Relaxed structures: I41/amd YSi2(001) on Fm-3m Cu(111)

6 cells of YSi2(001) on 17 of Cu(111), with [2-10] along [3-41]; the film is strained by +3.1% and −3.0% in the plane and +0.2% along its normal. The learned potential PET-MAD placed the film on the substrate, for up to three pairs of terminations. DFT then relaxed up to 6 Å on each side of the interface, with the rest of the substrate held and the rest of the film rigid, and the same atoms of each slab alone.

The interface (102 Cu, 48 Si and 24 Y atoms), relaxed in r2SCAN+rVV10:
174
Lattice="-2.5239 8.7432 0 -8.8338 -6.5574 0 0 0 38.4" pbc="T T F"
Cu -8.833 -3.648 6.767
Cu -6.309 -3.648 6.767
Cu -10.095 -1.462 6.767
Cu -7.571 -1.462 6.767
Cu -5.047 -1.462 6.767
Cu -2.523 -1.462 6.767
Cu -8.833 0.724 6.767
Cu -6.309 0.724 6.767
Cu -3.785 0.724 6.767
Cu -1.261 0.724 6.767
Cu -10.095 2.909 6.767
Cu -7.571 2.909 6.767
Cu -5.047 2.909 6.767
Cu -2.523 2.909 6.767
Cu -6.309 5.095 6.767
Cu -3.785 5.095 6.767
Cu -2.523 7.281 6.767
Cu -8.834 -5.106 8.794
Cu -7.572 -2.92 8.794
Cu -5.048 -2.92 8.794
Cu -8.834 -0.734 8.794
Cu -6.31 -0.734 8.794
Cu -3.786 -0.734 8.794
Cu -1.262 -0.734 8.794
Cu -10.096 1.452 8.794
Cu -7.572 1.452 8.794
Cu -5.048 1.452 8.794
Cu -2.524 1.452 8.794
Cu -8.834 3.638 8.794
Cu -6.31 3.638 8.794
Cu -3.786 3.638 8.794
Cu -1.262 3.638 8.794
Cu -5.048 5.824 8.794
Cu -2.524 5.824 8.794
Cu -7.567 -4.369 10.827
Cu -8.829 -2.184 10.827
Cu -6.305 -2.184 10.827
Cu -3.781 -2.184 10.827
Cu -10.091 0.002 10.827
Cu -7.567 0.002 10.827
Cu -5.043 0.002 10.827
Cu -2.519 0.002 10.827
Cu -11.353 2.188 10.827
Cu -8.829 2.188 10.827
Cu -6.305 2.188 10.827
Cu -3.781 2.188 10.827
Cu -1.257 2.188 10.827
Cu -7.567 4.374 10.827
Cu -5.043 4.374 10.827
Cu -2.519 4.374 10.827
Cu -3.781 6.56 10.827
Cu -6.313 -3.625 12.824
Cu -7.574 -1.434 12.827
Cu -8.853 0.741 12.844
Cu -7.56 2.931 12.835
Cu -8.866 -3.65 12.89
Cu -10.12 -1.477 12.907
Cu -2.511 -1.462 12.909
Cu -5.028 -1.445 12.87
Cu -6.298 0.744 12.857
Cu -3.766 0.723 12.894
Cu -1.27 0.706 12.923
Cu -10.118 2.915 12.864
Cu -5.021 2.91 12.883
Cu -2.517 2.902 12.931
Cu -6.294 5.1 12.869
Cu -3.778 5.088 12.896
Cu -2.545 7.271 12.924
Cu -7.581 -2.858 14.81
Cu -8.834 -0.723 14.844
Cu -7.589 1.491 14.838
Cu -8.815 3.658 14.818
Cu -5.053 -2.934 14.86
Cu -6.285 -0.71 14.876
Cu -5.021 1.423 14.921
Cu -10.106 1.482 14.917
Cu -6.274 3.631 14.902
Cu -5.01 5.814 14.944
Cu -8.845 -5.116 14.961
Cu -3.754 -0.72 14.971
Cu -2.49 1.464 15.024
Cu -3.753 3.651 14.991
Cu -2.54 5.812 15.029
Cu -1.261 -0.735 15.087
Cu -1.253 3.642 15.09
Cu -7.464 -4.229 16.747
Cu -7.591 0.097 16.815
Cu -3.85 -2.322 16.855
Cu -6.266 -2.193 16.881
Cu -9.976 0.026 16.875
Cu -6.33 2.069 16.885
Cu -8.851 2.285 16.938
Cu -7.565 4.332 16.934
Cu -8.731 -2.097 17.006
Cu -3.915 2.177 16.972
Cu -5.049 4.346 17.034
Cu -5.044 -0.105 17.093
Cu -2.525 0.169 17.2
Cu -11.311 2.088 17.168
Cu -1.008 2.195 17.252
Cu -2.478 4.393 17.321
Cu -3.94 6.594 17.259
Si -7.85 -5.101 18.712
Si -7.037 -0.952 18.69
Si -6.453 3.293 18.733
Si -3.271 -1.403 18.771
Si -2.666 2.462 18.804
Si -2.215 6.37 18.792
Y -5.544 -3.226 19.793
Y -8.682 1.411 19.774
Y -9.325 -2.527 19.927
Y -4.913 0.88 19.903
Y -4.299 4.821 20.012
Y -1.143 0.051 20.052
Si -7.707 -4.869 20.994
Si -7.101 -0.864 20.986
Si -6.545 3.152 21.016
Si -3.39 -1.576 21.051
Si -2.713 2.442 21.088
Si -2.043 6.433 21.066
Si -7.415 -2.863 22.204
Si -6.832 1.14 22.202
Si -10.55 1.887 22.234
Si -6.225 5.151 22.229
Si -3.052 0.431 22.256
Si -2.38 4.441 22.259
Y -9.001 -0.491 23.449
Y -5.255 -1.205 23.459
Y -0.801 2.067 23.462
Y -4.625 2.804 23.453
Y -8.389 3.526 23.463
Y -3.975 6.808 23.463
Si -7.447 -2.846 24.588
Si -3.03 0.433 24.588
Si -6.816 1.161 24.588
Si -10.602 1.89 24.588
Si -2.399 4.44 24.588
Si -6.185 5.169 24.588
Si -5.553 -3.207 25.911
Si -9.339 -2.478 25.911
Si -1.136 0.072 25.911
Si -4.922 0.8 25.911
Si -8.708 1.529 25.911
Si -4.291 4.808 25.911
Y -7.762 -4.848 26.996
Y -3.345 -1.569 26.996
Y -7.131 -0.84 26.996
Y -2.714 2.438 26.996
Y -6.5 3.167 26.996
Y -2.083 6.446 26.996
Si -5.548 -3.214 28.22
Si -9.334 -2.486 28.22
Si -1.132 0.064 28.22
Si -4.917 0.793 28.22
Si -8.703 1.521 28.22
Si -4.286 4.8 28.22
Si -5.238 -1.212 29.422
Si -9.024 -0.484 29.422
Si -0.821 2.066 29.422
Si -4.607 2.795 29.422
Si -8.393 3.524 29.422
Si -3.976 6.802 29.422
Y -7.444 -2.851 30.639
Y -3.027 0.428 30.639
Y -6.813 1.156 30.639
Y -10.599 1.885 30.639
Y -2.396 4.435 30.639
Y -6.182 5.164 30.639
Si -5.236 -1.214 31.715
Si -9.022 -0.485 31.715
Si -0.819 2.065 31.715
Si -4.605 2.794 31.715
Si -8.391 3.522 31.715
Si -3.974 6.801 31.715

The strained slab of I41/amd YSi2(001) alone (48 Si and 24 Y atoms), relaxed in r2SCAN+rVV10:
72
Lattice="-2.5239 8.7432 0 -8.8338 -6.5574 0 0 0 26.88" pbc="T T F"
Si -7.756 -4.856 6.99
Si -3.34 -1.577 6.99
Si -7.125 -0.848 6.991
Si -2.708 2.43 6.99
Si -6.495 3.159 6.99
Si -2.078 6.438 6.99
Y -5.548 -3.216 8.079
Y -9.334 -2.487 8.079
Y -1.131 0.063 8.079
Y -4.917 0.791 8.079
Y -8.703 1.519 8.079
Y -4.286 4.798 8.079
Si -7.758 -4.855 9.268
Si -3.341 -1.576 9.267
Si -7.127 -0.848 9.268
Si -2.71 2.431 9.268
Si -6.496 3.16 9.268
Si -2.079 6.438 9.268
Si -7.44 -2.852 10.459
Si -3.023 0.427 10.459
Si -6.809 1.156 10.459
Si -10.595 1.884 10.459
Si -2.392 4.435 10.459
Si -6.178 5.163 10.459
Y -5.232 -1.21 11.674
Y -9.018 -0.481 11.674
Y -0.815 2.069 11.674
Y -4.601 2.797 11.674
Y -8.387 3.526 11.673
Y -3.97 6.805 11.673
Si -7.441 -2.848 12.774
Si -3.024 0.431 12.774
Si -6.81 1.159 12.774
Si -10.596 1.888 12.774
Si -2.393 4.438 12.774
Si -6.179 5.167 12.774
Si -5.548 -3.209 14.097
Si -9.333 -2.48 14.097
Si -1.131 0.07 14.097
Si -4.917 0.798 14.097
Si -8.702 1.527 14.097
Si -4.285 4.806 14.097
Y -7.756 -4.85 15.182
Y -3.339 -1.571 15.182
Y -7.125 -0.842 15.182
Y -2.708 2.436 15.182
Y -6.494 3.165 15.182
Y -2.077 6.444 15.182
Si -5.543 -3.217 16.406
Si -9.329 -2.488 16.406
Si -1.126 0.062 16.406
Si -4.912 0.791 16.406
Si -8.697 1.519 16.406
Si -4.281 4.798 16.406
Si -5.232 -1.214 17.608
Si -9.018 -0.486 17.608
Si -0.815 2.064 17.608
Si -4.601 2.793 17.608
Si -8.387 3.522 17.608
Si -3.97 6.8 17.608
Y -7.438 -2.853 18.825
Y -3.021 0.426 18.825
Y -6.807 1.154 18.825
Y -10.593 1.883 18.825
Y -2.39 4.433 18.825
Y -6.176 5.162 18.825
Si -5.23 -1.216 19.901
Si -9.016 -0.487 19.901
Si -0.814 2.063 19.901
Si -4.599 2.792 19.901
Si -8.385 3.52 19.901
Si -3.968 6.799 19.901
